Relaxed structures from a DFT study of Cd on Zr's site in ZrO2 (P21/c)

They can include metastable forms and reference structures, such as a clean host or a free molecule. Learned potentials proposed many of the starting structures, and made any amorphous part.

A periodic cell (CdO96Zr47), relaxed in HSE06:
144
Lattice="-4.2653 -10.3944 -5.2491 4.2653 -10.3944 5.2491 -11.1837 5.1972 5.2491" pbc="T T T"
Zr -3.374 -10.179 -3.721
O -4.929 -9.052 -2.735
O -4.492 -11.73 -2.496
O -4.464 -6.516 -2.532
O -2.591 -14.675 -1.858
O -2.611 -9.517 -1.829
O -7.708 -9.363 -1.824
O -2.613 -4.302 -1.831
Zr -5.971 -5.326 -1.551
Zr -6.052 -10.618 -1.526
Zr -3.803 -13.226 -1.1
Zr -9.062 -8.042 -1.073
Zr -3.776 -8.005 -1.122
O -7.256 -12.064 -0.777
O -2.104 -12.096 -0.776
O -12.427 -6.901 -0.789
O -2.093 -6.902 -0.806
O -2.138 -17.23 -0.725
O -7.49 -6.577 -0.469
O -0.248 -19.523 -0.109
O -5.361 -14.324 -0.122
O -0.234 -14.335 -0.115
O -10.536 -9.119 -0.124
O -5.385 -9.116 -0.116
O -0.228 -9.133 -0.137
O -10.543 -3.923 -0.134
O -5.355 -3.907 -0.128
O -0.244 -3.925 -0.123
O -4.95 -6.48 0.034
O -4.904 -11.652 0.118
O -10.136 -6.462 0.114
O -3.011 -13.95 0.774
O -8.189 -8.662 0.818
O -3.06 -8.687 0.779
O -13.371 -3.495 0.791
O -3.04 -3.496 0.793
O -8.227 -3.44 0.781
O -7.58 -6.033 0.865
Zr -1.343 -17.974 1.106
Zr -6.476 -12.783 1.096
Zr -1.321 -12.785 1.08
Zr -6.349 -7.727 1.126
Zr -11.671 -7.582 1.111
Zr -1.341 -7.571 1.098
Zr -11.668 -2.359 1.09
Zr -6.483 -2.357 1.108
Zr -1.346 -2.38 1.111
Zr -4.246 -15.383 1.549
Zr 0.914 -15.371 1.506
Zr -9.387 -10.185 1.545
Zr -4.198 -10.211 1.546
Zr 0.911 -10.17 1.511
Zr -4.277 -4.98 1.531
Zr 0.899 -4.987 1.523
Zr -9.503 -4.904 1.455
Zr -4.253 0.24 1.54
O -7.681 -11.3 1.836
O -2.526 -11.312 1.839
O -12.864 -6.113 1.847
O -2.552 -6.098 1.826
O -7.695 -0.895 1.845
O -2.561 -0.889 1.87
O -2.618 -16.622 2.019
O -5.792 -14.277 2.507
O -0.677 -14.273 2.507
O -10.969 -9.064 2.493
O -5.805 -9.128 2.529
O -0.668 -9.06 2.493
O -11.067 -3.859 2.456
O -0.668 -3.865 2.505
O -5.743 -3.772 2.456
O -5.829 1.338 2.519
O -5.384 -6.602 2.63
O -10.515 -11.734 2.742
O -5.347 -11.744 2.743
O -0.202 -11.737 2.741
O -10.498 -6.52 2.714
O -0.22 -6.531 2.75
O -10.516 -1.338 2.74
O -5.362 -16.94 2.773
O -5.352 -1.283 2.768
O -8.758 -4.316 3.254
O -8.642 -14.69 3.411
O -3.436 -14.64 3.392
O -8.66 -9.562 3.433
O -3.47 -9.49 3.408
O 1.673 -9.46 3.384
O -3.486 -4.309 3.406
O -8.648 0.9 3.409
Zr -6.959 -15.82 3.713
Zr -12.079 -10.607 3.716
Zr -6.933 -10.637 3.734
Zr -1.766 -10.601 3.729
Zr -12.077 -5.425 3.72
Zr -1.79 -5.416 3.723
Zr -12.071 -0.208 3.723
Zr -6.955 -0.236 3.725
Cd -6.932 -5.315 3.783
Zr -4.668 -13.196 4.145
Zr -9.806 -8.005 4.15
Zr -9.832 -2.847 4.116
Zr -9.86 2.382 4.141
Zr -9.86 -13.219 4.151
Zr 0.488 -13.193 4.161
Zr -4.717 -7.987 4.165
Zr 0.463 -8.009 4.153
Zr -4.688 -2.822 4.158
O -8.108 -7.034 4.411
O -8.145 -12.114 4.455
O -2.971 -12.075 4.455
O 2.157 -12.069 4.483
O -2.984 -6.901 4.456
O -8.133 -1.724 4.45
O -6.253 -9.154 5.128
O -1.099 -9.118 5.134
O -6.18 -3.838 5.238
O -10.96 -11.665 5.361
O -5.813 -11.663 5.364
O -0.644 -11.635 5.382
O -10.951 -6.465 5.357
O -0.657 -6.458 5.386
O -10.964 -1.26 5.369
O -5.811 -1.23 5.377
O -10.962 3.933 5.384
O -5.7 -6.54 5.47
O -3.906 -8.721 6.025
O 1.241 -8.721 6.013
O -9.061 -3.528 5.986
O -3.857 -3.529 6.027
O -9.089 1.683 6.024
O -9.094 -8.69 6.056
Zr -7.369 -7.561 6.312
Zr -2.234 -7.576 6.342
Zr -7.358 -2.397 6.344
Zr -5.137 -10.17 6.768
Zr -5.134 -4.98 6.77
O -8.577 -11.277 7.079
O -8.58 -6.092 7.078
O -3.41 -6.097 7.093
O -8.597 -0.922 7.101
O -6.708 -9.058 7.745
O -6.717 -3.865 7.783
O -6.262 -6.518 8.02
Zr -7.815 -5.407 8.969

A periodic cell (CdO96Zr47, charge -2), relaxed in HSE06:
144
Lattice="-4.2653 -10.3944 -5.2491 4.2653 -10.3944 5.2491 -11.1837 5.1972 5.2491" pbc="T T T"
Zr -3.368 -10.184 -3.726
O -4.949 -9.071 -2.711
O -4.493 -11.721 -2.469
O -4.481 -6.55 -2.51
O -2.61 -14.686 -1.836
O -7.771 -9.506 -1.822
O -2.604 -9.503 -1.829
O -2.635 -4.357 -1.818
Zr -6.054 -10.615 -1.518
Zr -6.041 -5.414 -1.535
Zr -3.818 -13.21 -1.101
Zr -8.959 -8.013 -1.096
Zr -3.813 -8.026 -1.098
O -2.097 -17.287 -0.782
O -7.255 -12.105 -0.794
O -2.117 -12.09 -0.787
O -12.379 -6.912 -0.801
O -7.242 -6.911 -0.8
O -2.099 -6.923 -0.797
O -5.386 -14.317 -0.125
O -0.243 -14.318 -0.124
O -10.523 -9.134 -0.121
O -5.394 -9.133 -0.108
O -0.223 -9.134 -0.122
O -0.227 -3.958 -0.116
O -10.511 -3.937 -0.12
O -5.397 -3.94 -0.113
O -0.159 -19.439 -0.014
O -4.933 -11.657 0.135
O -10.061 -6.462 0.125
O -4.918 -6.466 0.11
O -3.058 -13.884 0.793
O -8.205 -8.678 0.803
O -3.072 -8.691 0.794
O -13.284 -3.53 0.789
O -8.205 -3.473 0.808
O -3.074 -3.511 0.833
Zr -1.322 -17.988 1.094
Zr -6.503 -12.781 1.1
Zr -1.34 -12.774 1.098
Zr -11.647 -7.578 1.093
Zr -6.491 -7.577 1.094
Zr -1.349 -7.582 1.101
Zr -11.634 -2.383 1.102
Zr -6.487 -2.374 1.097
Zr -1.345 -2.368 1.079
Zr -4.246 -15.372 1.53
Zr 0.902 -15.37 1.524
Zr -9.406 -10.176 1.535
Zr -4.259 -10.18 1.535
Zr 0.919 -10.173 1.531
Zr -9.399 -4.978 1.528
Zr -4.262 -4.983 1.524
Zr 0.902 -4.97 1.519
Zr -4.247 0.227 1.523
O -2.541 -16.472 1.833
O -7.69 -11.282 1.829
O -2.561 -11.299 1.836
O -12.82 -6.096 1.845
O -7.675 -6.067 1.806
O -2.548 -6.095 1.832
O -7.689 -0.876 1.822
O -2.547 -0.882 1.838
O -5.811 -14.252 2.505
O -0.678 -14.268 2.492
O -5.831 -9.059 2.507
O -0.777 -9.056 2.485
O -10.967 -9.042 2.506
O -10.96 -3.861 2.51
O -5.825 -3.861 2.504
O -0.673 -3.866 2.505
O -5.824 1.342 2.504
O -0.228 -11.736 2.737
O -10.494 -6.524 2.746
O -5.362 -6.542 2.729
O -0.216 -6.527 2.742
O -10.505 -1.335 2.749
O -5.37 -1.333 2.746
O -5.349 -16.928 2.753
O -10.506 -11.68 2.762
O -5.371 -11.73 2.755
O -8.618 -14.702 3.424
O -3.494 -14.7 3.43
O -8.647 -9.514 3.418
O -3.515 -9.52 3.429
O 1.507 -9.454 3.373
O -8.644 -4.317 3.426
O -3.508 -4.321 3.431
O -8.651 0.905 3.412
Zr -6.931 -15.811 3.722
Zr -12.084 -10.611 3.733
Zr -6.936 -10.614 3.732
Zr -1.775 -10.604 3.713
Zr -12.077 -5.422 3.726
Zr -6.93 -5.423 3.719
Zr -1.788 -5.412 3.72
Zr -12.084 -0.224 3.726
Zr -6.947 -0.207 3.717
Zr 0.444 -8.013 4.142
Zr -9.881 2.424 4.142
Zr -9.84 -13.224 4.159
Zr -4.688 -13.206 4.156
Zr 0.484 -13.207 4.168
Zr -9.838 -8.013 4.152
Zr -4.7 -8.015 4.151
Zr -9.837 -2.818 4.157
Zr -4.7 -2.824 4.155
O -8.099 -6.953 4.393
O -2.979 -6.917 4.443
O -8.128 -1.699 4.44
O 2.158 -12.228 4.491
O -8.125 -12.099 4.46
O -2.98 -12.102 4.456
O -6.257 -9.139 5.131
O -1.125 -9.126 5.135
O -6.268 -3.935 5.114
O -5.798 -6.451 5.327
O -5.797 -11.658 5.375
O -0.658 -11.651 5.371
O -10.945 -11.631 5.37
O -10.974 -6.473 5.352
O -0.678 -6.435 5.379
O -10.954 -1.273 5.371
O -5.802 -1.262 5.373
O -10.856 3.85 5.48
O -9.085 -8.708 6.032
O -3.942 -8.673 6.046
O -9.078 -3.467 6.035
O -3.934 -3.49 6.036
O -9.058 1.679 6.034
O 1.206 -8.674 6.056
Zr -2.229 -7.567 6.348
Zr -7.374 -7.551 6.356
Zr -7.364 -2.37 6.356
Zr -5.144 -10.16 6.786
Zr -5.156 -4.99 6.79
O -8.61 -6.111 6.916
O -8.574 -11.302 7.081
O -3.389 -6.06 7.064
O -8.575 -0.892 7.089
O -6.605 -3.76 7.712
O -6.74 -9.078 7.761
O -6.121 -6.592 7.9
Cd -7.83 -5.352 8.989

A periodic cell (CdO96Zr47), relaxed in DD-r2SCAN (20.6% exact exchange):
144
Lattice="-4.2734 -10.3983 -5.2344 4.2734 -10.3983 5.2344 -11.1317 5.1992 5.2344" pbc="T T T"
Zr -3.38 -10.186 -3.715
O -4.932 -9.051 -2.726
O -4.48 -11.735 -2.5
O -4.454 -6.518 -2.531
O -2.607 -14.703 -1.838
O -2.629 -9.544 -1.806
O -7.703 -9.378 -1.804
O -2.628 -4.325 -1.811
Zr -6.037 -10.616 -1.525
Zr -5.962 -5.324 -1.543
Zr -3.797 -13.225 -1.102
Zr -9.046 -8.038 -1.072
Zr -3.771 -8.001 -1.123
O -7.222 -12.087 -0.797
O -2.083 -12.123 -0.8
O -12.373 -6.93 -0.814
O -2.071 -6.927 -0.831
O -2.118 -17.256 -0.747
O -7.456 -6.601 -0.491
O -0.253 -19.532 -0.108
O -5.354 -14.329 -0.119
O -0.24 -14.341 -0.115
O -10.513 -9.125 -0.12
O -5.38 -9.118 -0.112
O -0.236 -9.137 -0.135
O -10.519 -3.927 -0.129
O -5.345 -3.908 -0.126
O -0.25 -3.928 -0.121
O -4.928 -6.48 0.03
O -4.88 -11.652 0.108
O -10.098 -6.461 0.107
O -3.013 -13.933 0.786
O -3.065 -8.665 0.793
O -8.182 -8.635 0.842
O -7.534 -6.007 0.828
O -13.348 -3.467 0.809
O -3.043 -3.474 0.806
O -8.214 -3.42 0.796
Zr -1.332 -17.983 1.099
Zr -6.451 -12.789 1.091
Zr -1.311 -12.793 1.074
Zr -6.334 -7.727 1.127
Zr -11.632 -7.588 1.105
Zr -1.33 -7.577 1.09
Zr -11.628 -2.365 1.084
Zr -6.458 -2.362 1.102
Zr -1.336 -2.384 1.104
Zr -4.23 -15.392 1.542
Zr 0.917 -15.377 1.497
Zr -9.356 -10.194 1.539
Zr -4.182 -10.216 1.537
Zr 0.912 -10.178 1.502
Zr -4.261 -4.985 1.524
Zr 0.901 -4.992 1.513
Zr -9.465 -4.913 1.452
Zr -4.235 0.237 1.531
O -7.632 -11.273 1.806
O -2.494 -11.291 1.808
O -12.802 -6.087 1.815
O -2.522 -6.076 1.798
O -7.647 -0.869 1.816
O -2.53 -0.867 1.844
O -2.591 -16.611 1.993
O -5.774 -14.278 2.503
O -0.67 -14.272 2.5
O -10.935 -9.063 2.487
O -5.785 -9.125 2.526
O -0.663 -9.059 2.488
O -11.028 -3.858 2.452
O -0.664 -3.863 2.5
O -5.729 -3.774 2.452
O -5.809 1.341 2.515
O -5.356 -6.6 2.618
O -10.467 -11.74 2.724
O -5.313 -11.748 2.725
O -0.182 -11.74 2.724
O -10.453 -6.524 2.697
O -0.202 -6.534 2.731
O -10.467 -1.34 2.721
O -5.331 -16.948 2.756
O -5.318 -1.284 2.751
O -8.73 -4.342 3.259
O -8.624 -14.722 3.422
O -3.43 -14.666 3.4
O -8.644 -9.595 3.448
O -3.462 -9.513 3.414
O 1.667 -9.484 3.387
O -3.48 -4.331 3.414
O -8.629 0.875 3.418
Zr -6.923 -15.818 3.7
Zr -12.027 -10.604 3.701
Zr -6.898 -10.634 3.722
Zr -1.746 -10.599 3.715
Zr -12.029 -5.42 3.706
Zr -1.768 -5.411 3.709
Zr -12.02 -0.201 3.707
Zr -6.92 -0.231 3.711
Cd -6.895 -5.316 3.771
Zr -9.816 -13.217 4.135
Zr -4.64 -13.194 4.132
Zr 0.501 -13.192 4.144
Zr -9.762 -8 4.131
Zr -4.688 -7.983 4.149
Zr 0.476 -8.006 4.137
Zr -9.788 -2.844 4.099
Zr -4.662 -2.817 4.142
Zr -9.817 2.39 4.125
O -8.082 -12.148 4.415
O -2.928 -12.101 4.42
O 2.186 -12.095 4.446
O -8.045 -7.061 4.366
O -2.941 -6.925 4.42
O -8.073 -1.75 4.41
O -6.221 -9.158 5.117
O -1.084 -9.122 5.122
O -6.149 -3.844 5.22
O -10.9 -11.665 5.337
O -5.767 -11.664 5.34
O -10.892 -6.463 5.331
O -10.903 -1.259 5.342
O -0.613 -11.636 5.357
O -5.659 -6.535 5.439
O -0.627 -6.457 5.361
O -5.765 -1.228 5.352
O -10.902 3.938 5.358
O -3.888 -8.699 6.025
O 1.247 -8.705 6.006
O -9.028 -3.507 5.982
O -3.841 -3.501 6.031
O -9.059 1.712 6.025
O -9.065 -8.66 6.056
Zr -7.321 -7.567 6.288
Zr -2.202 -7.581 6.321
Zr -7.312 -2.402 6.321
Zr -5.098 -10.179 6.746
Zr -5.095 -4.985 6.746
O -8.504 -11.252 7.029
O -8.51 -6.07 7.032
O -3.356 -6.072 7.047
O -8.526 -0.896 7.053
O -6.665 -9.056 7.725
O -6.674 -3.861 7.761
O -6.205 -6.521 7.985
Zr -7.756 -5.403 8.939

A periodic cell (CdO96Zr47, charge -2), relaxed in DD-r2SCAN (20.6% exact exchange):
144
Lattice="-4.2734 -10.3983 -5.2344 4.2734 -10.3983 5.2344 -11.1317 5.1992 5.2344" pbc="T T T"
Zr -3.373 -10.192 -3.717
O -4.951 -9.071 -2.699
O -4.48 -11.728 -2.472
O -4.469 -6.555 -2.51
O -2.626 -14.719 -1.808
O -7.773 -9.537 -1.795
O -2.62 -9.533 -1.802
O -2.655 -4.388 -1.788
Zr -6.039 -10.614 -1.515
Zr -6.026 -5.411 -1.53
Zr -3.81 -13.209 -1.098
Zr -8.937 -8.011 -1.094
Zr -3.806 -8.024 -1.096
O -2.073 -17.324 -0.806
O -7.216 -12.137 -0.815
O -2.092 -12.121 -0.808
O -2.075 -6.953 -0.819
O -12.327 -6.94 -0.82
O -7.205 -6.939 -0.82
O -5.377 -14.326 -0.119
O -0.246 -14.327 -0.117
O -10.498 -9.14 -0.114
O -5.384 -9.14 -0.103
O -0.228 -9.14 -0.115
O -0.23 -3.962 -0.108
O -10.487 -3.941 -0.114
O -5.387 -3.944 -0.108
O -0.165 -19.451 -0.013
O -4.909 -11.66 0.127
O -10.022 -6.462 0.117
O -4.894 -6.465 0.103
O -3.063 -13.864 0.812
O -8.194 -8.654 0.823
O -3.077 -8.668 0.814
O -13.261 -3.503 0.81
O -8.195 -3.45 0.828
O -3.082 -3.478 0.854
Zr -1.313 -18.001 1.09
Zr -6.477 -12.792 1.097
Zr -1.328 -12.784 1.095
Zr -11.606 -7.586 1.09
Zr -6.465 -7.585 1.092
Zr -1.337 -7.59 1.096
Zr -11.592 -2.388 1.098
Zr -6.46 -2.381 1.093
Zr -1.333 -2.372 1.072
Zr -4.228 -15.383 1.523
Zr 0.905 -15.382 1.52
Zr -9.372 -10.185 1.53
Zr -4.24 -10.189 1.53
Zr 0.927 -10.183 1.528
Zr -9.365 -4.985 1.523
Zr -4.242 -4.989 1.518
Zr 0.906 -4.978 1.515
Zr -4.23 0.222 1.517
O -2.505 -16.452 1.804
O -7.64 -11.26 1.801
O -2.526 -11.278 1.808
O -12.757 -6.073 1.817
O -2.512 -6.069 1.802
O -7.626 -6.043 1.779
O -7.639 -0.851 1.794
O -2.511 -0.856 1.807
O -5.791 -14.255 2.504
O -0.671 -14.27 2.492
O -5.809 -9.06 2.506
O -0.767 -9.054 2.484
O -10.931 -9.044 2.506
O -10.924 -3.86 2.508
O -5.804 -3.861 2.504
O -0.666 -3.863 2.503
O -5.803 1.345 2.504
O -5.315 -16.937 2.737
O -10.456 -11.689 2.747
O -5.336 -11.737 2.739
O -0.208 -11.744 2.721
O -10.445 -6.53 2.731
O -5.327 -6.546 2.715
O -0.195 -6.532 2.726
O -10.455 -1.338 2.735
O -5.333 -1.336 2.731
O -8.597 -14.732 3.435
O -3.487 -14.733 3.442
O -8.626 -9.545 3.432
O -3.506 -9.549 3.44
O 1.494 -9.499 3.394
O -8.624 -4.347 3.441
O -3.5 -4.349 3.442
O -8.627 0.88 3.423
Zr -6.894 -15.813 3.711
Zr -12.031 -10.61 3.721
Zr -6.899 -10.613 3.721
Zr -1.752 -10.603 3.703
Zr -12.025 -5.419 3.715
Zr -6.894 -5.42 3.71
Zr -1.764 -5.41 3.709
Zr -12.032 -0.219 3.715
Zr -6.908 -0.203 3.706
Zr -9.799 -13.225 4.146
Zr -4.658 -13.206 4.143
Zr -9.792 -8.011 4.14
Zr -4.669 -8.013 4.139
Zr 0.461 -8.015 4.129
Zr -9.792 -2.813 4.145
Zr -4.669 -2.821 4.142
Zr -9.834 2.428 4.131
Zr 0.5 -13.205 4.154
O 2.197 -12.263 4.446
O -8.063 -12.13 4.425
O -2.933 -12.133 4.421
O -8.036 -6.985 4.357
O -2.933 -6.944 4.407
O -8.066 -1.728 4.404
O -6.224 -9.144 5.123
O -1.108 -9.132 5.127
O -6.236 -3.939 5.107
O -0.625 -11.653 5.348
O -10.884 -11.635 5.349
O -10.911 -6.473 5.332
O -5.751 -6.451 5.308
O -10.893 -1.271 5.348
O -5.749 -11.659 5.352
O -0.645 -6.437 5.356
O -5.755 -1.26 5.351
O -10.799 3.859 5.451
O -9.053 -8.682 6.041
O -3.923 -8.652 6.049
O -3.915 -3.466 6.041
O -9.05 -3.437 6.044
O -9.024 1.704 6.039
O 1.207 -8.65 6.062
Zr -7.324 -7.559 6.339
Zr -2.195 -7.575 6.329
Zr -7.315 -2.377 6.339
Zr -5.102 -10.17 6.766
Zr -5.117 -4.997 6.772
O -8.526 -6.075 6.867
O -8.501 -11.278 7.038
O -3.336 -6.039 7.023
O -8.501 -0.865 7.046
O -6.694 -9.079 7.746
O -6.566 -3.763 7.699
O -6.069 -6.598 7.876
Cd -7.768 -5.353 8.964

A periodic cell (CdO96Zr47), relaxed in r2SCAN:
144
Lattice="-4.2817 -10.4501 -5.2588 4.2817 -10.4501 5.2588 -11.1779 5.2251 5.2588" pbc="T T T"
Zr -3.39 -10.231 -3.734
O -4.95 -9.095 -2.739
O -4.49 -11.794 -2.51
O -4.463 -6.551 -2.542
O -2.616 -14.781 -1.839
O -2.636 -9.595 -1.809
O -7.73 -9.429 -1.805
O -2.634 -4.35 -1.814
Zr -6.055 -10.673 -1.529
Zr -5.978 -5.354 -1.546
Zr -3.811 -13.295 -1.108
Zr -9.082 -8.085 -1.078
Zr -3.784 -8.044 -1.13
O -2.123 -17.348 -0.758
O -7.246 -12.151 -0.805
O -2.089 -12.188 -0.81
O -12.414 -6.97 -0.824
O -2.076 -6.966 -0.84
O -7.474 -6.652 -0.517
O -0.257 -19.63 -0.11
O -5.377 -14.4 -0.12
O -0.245 -14.414 -0.115
O -10.556 -9.173 -0.12
O -5.402 -9.163 -0.112
O -0.24 -9.183 -0.137
O -10.56 -3.948 -0.131
O -5.366 -3.925 -0.128
O -0.255 -3.948 -0.122
O -4.935 -6.51 0.032
O -4.895 -11.707 0.109
O -10.129 -6.494 0.108
O -3.027 -13.997 0.796
O -3.076 -8.705 0.801
O -7.547 -6.022 0.814
O -13.397 -3.481 0.818
O -3.055 -3.487 0.815
O -8.245 -3.433 0.807
O -8.217 -8.672 0.856
Zr -1.336 -18.067 1.106
Zr -1.315 -12.853 1.081
Zr -6.474 -12.848 1.098
Zr -6.357 -7.762 1.13
Zr -11.673 -7.621 1.113
Zr -1.334 -7.61 1.097
Zr -11.669 -2.372 1.091
Zr -6.48 -2.368 1.108
Zr -1.34 -2.391 1.112
Zr -4.25 -15.463 1.548
Zr 0.916 -15.449 1.502
Zr -4.201 -10.261 1.542
Zr -9.393 -10.24 1.545
Zr 0.911 -10.224 1.507
Zr -4.279 -5.006 1.527
Zr 0.901 -5.013 1.519
Zr -9.502 -4.935 1.455
Zr -4.255 0.243 1.537
O -7.661 -11.325 1.81
O -2.505 -11.343 1.812
O -12.849 -6.113 1.818
O -2.532 -6.103 1.801
O -7.676 -0.869 1.819
O -2.541 -0.868 1.849
O -2.6 -16.685 1.993
O -5.801 -14.348 2.515
O -0.679 -14.342 2.511
O -5.813 -9.171 2.538
O -10.981 -9.108 2.499
O -0.672 -9.104 2.499
O -11.072 -3.876 2.462
O -0.673 -3.881 2.511
O -5.758 -3.795 2.462
O -5.839 1.346 2.524
O -5.375 -6.633 2.631
O -10.505 -11.8 2.739
O -5.333 -11.807 2.74
O -0.183 -11.799 2.737
O -10.49 -6.558 2.711
O -0.202 -6.567 2.745
O -10.505 -1.348 2.736
O -5.351 -17.035 2.769
O -5.337 -1.294 2.765
O -8.766 -4.368 3.279
O -8.661 -14.801 3.443
O -3.448 -14.743 3.423
O -3.479 -9.564 3.436
O 1.668 -9.536 3.409
O -3.498 -4.357 3.434
O -8.666 0.875 3.441
O -8.682 -9.649 3.471
Zr -6.951 -15.902 3.718
Zr -12.073 -10.661 3.72
Zr -6.925 -10.691 3.742
Zr -1.755 -10.656 3.734
Zr -12.074 -5.452 3.725
Zr -1.778 -5.443 3.729
Zr -12.065 -0.206 3.727
Zr -6.948 -0.238 3.73
Cd -6.923 -5.349 3.784
Zr -4.664 -13.265 4.149
Zr -9.804 -8.044 4.149
Zr -9.831 -2.863 4.116
Zr -9.859 2.397 4.143
Zr -9.857 -13.287 4.153
Zr 0.497 -13.262 4.161
Zr 0.47 -8.05 4.154
Zr -4.713 -8.028 4.166
Zr -4.685 -2.836 4.159
O -8.115 -12.214 4.43
O -2.944 -12.165 4.435
O -8.079 -7.1 4.384
O -2.958 -6.963 4.435
O -8.107 -1.764 4.425
O 2.189 -12.158 4.462
O -6.254 -9.204 5.141
O -1.098 -9.167 5.144
O -6.182 -3.864 5.241
O -10.942 -11.722 5.363
O -5.791 -11.722 5.367
O -0.618 -11.692 5.383
O -10.934 -6.495 5.358
O -0.633 -6.487 5.386
O -10.945 -1.264 5.369
O -5.789 -1.234 5.379
O -10.943 3.959 5.384
O -5.684 -6.565 5.463
O 1.242 -8.743 6.042
O -9.068 -3.52 6.015
O -9.106 -8.698 6.091
O -3.911 -8.738 6.06
O -3.865 -3.514 6.066
O -9.101 1.726 6.06
Zr -7.354 -7.599 6.32
Zr -2.216 -7.615 6.352
Zr -7.344 -2.41 6.353
Zr -5.127 -10.225 6.776
Zr -5.124 -5.006 6.775
O -8.542 -11.303 7.057
O -8.548 -6.096 7.061
O -3.376 -6.098 7.074
O -8.564 -0.896 7.08
O -6.703 -9.1 7.76
O -6.712 -3.88 7.795
O -6.234 -6.555 8.023
Zr -7.792 -5.434 8.983

A periodic cell (CdO96Zr47, charge -2), relaxed in r2SCAN:
144
Lattice="-4.2817 -10.4501 -5.2588 4.2817 -10.4501 5.2588 -11.1779 5.2251 5.2588" pbc="T T T"
Zr -3.382 -10.239 -3.736
O -4.969 -9.116 -2.713
O -4.489 -11.787 -2.483
O -4.478 -6.589 -2.521
O -2.634 -14.795 -1.811
O -7.798 -9.587 -1.799
O -2.628 -9.584 -1.806
O -2.662 -4.414 -1.792
Zr -6.056 -10.672 -1.52
Zr -6.044 -5.442 -1.536
Zr -3.824 -13.28 -1.106
Zr -8.969 -8.056 -1.101
Zr -3.82 -8.068 -1.103
O -2.079 -17.414 -0.814
O -7.241 -12.2 -0.824
O -2.098 -12.185 -0.817
O -12.37 -6.978 -0.828
O -7.229 -6.976 -0.828
O -2.08 -6.991 -0.828
O -5.399 -14.398 -0.12
O -0.251 -14.399 -0.119
O -10.538 -9.186 -0.116
O -5.407 -9.186 -0.105
O -0.232 -9.187 -0.117
O -10.528 -3.961 -0.116
O -5.41 -3.964 -0.109
O -0.234 -3.982 -0.11
O -0.169 -19.548 -0.015
O -4.923 -11.717 0.128
O -10.054 -6.493 0.119
O -4.908 -6.497 0.105
O -3.075 -13.929 0.821
O -8.224 -8.695 0.831
O -3.089 -8.707 0.822
O -13.31 -3.517 0.819
O -8.225 -3.464 0.836
O -3.095 -3.492 0.863
Zr -1.317 -18.086 1.097
Zr -6.499 -12.851 1.104
Zr -1.332 -12.844 1.102
Zr -11.646 -7.619 1.097
Zr -6.487 -7.618 1.099
Zr -1.341 -7.623 1.103
Zr -11.632 -2.395 1.105
Zr -6.483 -2.388 1.1
Zr -1.338 -2.379 1.08
Zr -4.246 -15.455 1.529
Zr 0.905 -15.453 1.525
Zr -9.409 -10.231 1.534
Zr -4.259 -10.235 1.535
Zr 0.925 -10.23 1.531
Zr -9.402 -5.006 1.528
Zr -4.262 -5.009 1.523
Zr 0.905 -4.998 1.52
Zr -4.249 0.228 1.523
O -2.517 -16.531 1.807
O -7.669 -11.313 1.805
O -2.537 -11.331 1.811
O -12.804 -6.099 1.821
O -7.656 -6.071 1.784
O -2.523 -6.096 1.806
O -7.669 -0.853 1.798
O -2.522 -0.857 1.811
O -5.818 -14.325 2.515
O -0.68 -14.341 2.503
O -10.977 -9.089 2.517
O -5.836 -9.105 2.517
O -0.776 -9.098 2.495
O -10.969 -3.879 2.52
O -5.832 -3.879 2.515
O -0.675 -3.882 2.513
O -5.83 1.352 2.514
O -0.209 -11.803 2.734
O -10.482 -6.563 2.745
O -5.345 -6.579 2.729
O -0.196 -6.565 2.74
O -10.492 -1.345 2.749
O -5.352 -1.344 2.744
O -5.334 -17.022 2.751
O -5.354 -11.796 2.753
O -10.493 -11.749 2.761
O 1.495 -9.552 3.414
O -8.663 0.882 3.444
O -8.633 -14.808 3.456
O -3.504 -14.809 3.462
O -8.66 -9.595 3.452
O -3.522 -9.599 3.461
O -8.658 -4.371 3.461
O -3.517 -4.373 3.462
Zr -6.922 -15.896 3.731
Zr -12.077 -10.668 3.741
Zr -6.925 -10.67 3.74
Zr -1.76 -10.661 3.722
Zr -12.071 -5.45 3.734
Zr -6.921 -5.452 3.729
Zr -1.773 -5.441 3.728
Zr -12.078 -0.224 3.735
Zr -6.936 -0.209 3.726
Zr 0.455 -8.059 4.146
Zr -9.877 2.435 4.147
Zr -9.839 -13.294 4.164
Zr -4.681 -13.277 4.16
Zr 0.495 -13.275 4.171
Zr -9.834 -8.056 4.157
Zr -4.692 -8.058 4.155
Zr -9.835 -2.832 4.162
Zr -4.693 -2.839 4.16
O -8.097 -12.193 4.442
O -2.949 -12.196 4.437
O -8.072 -7.021 4.374
O -2.95 -6.982 4.424
O -8.101 -1.74 4.42
O 2.2 -12.328 4.463
O -6.257 -9.19 5.146
O -1.123 -9.179 5.15
O -6.268 -3.959 5.131
O -5.774 -6.483 5.334
O -10.926 -11.693 5.375
O -5.772 -11.716 5.379
O -0.631 -11.711 5.374
O -10.953 -6.505 5.358
O -0.651 -6.468 5.382
O -10.935 -1.277 5.374
O -5.779 -1.266 5.377
O -10.841 3.88 5.476
O -9.093 -8.722 6.073
O -3.945 -8.692 6.081
O 1.204 -8.691 6.094
O -9.089 -3.452 6.076
O -3.937 -3.481 6.074
O -9.064 1.717 6.073
Zr -7.356 -7.592 6.369
Zr -2.21 -7.608 6.361
Zr -7.348 -2.384 6.37
Zr -5.13 -10.216 6.795
Zr -5.145 -5.017 6.8
O -8.566 -6.103 6.897
O -8.54 -11.33 7.067
O -3.357 -6.067 7.052
O -8.54 -0.866 7.074
O -6.604 -3.783 7.734
O -6.731 -9.122 7.781
O -6.096 -6.63 7.913
Cd -7.805 -5.384 9.006
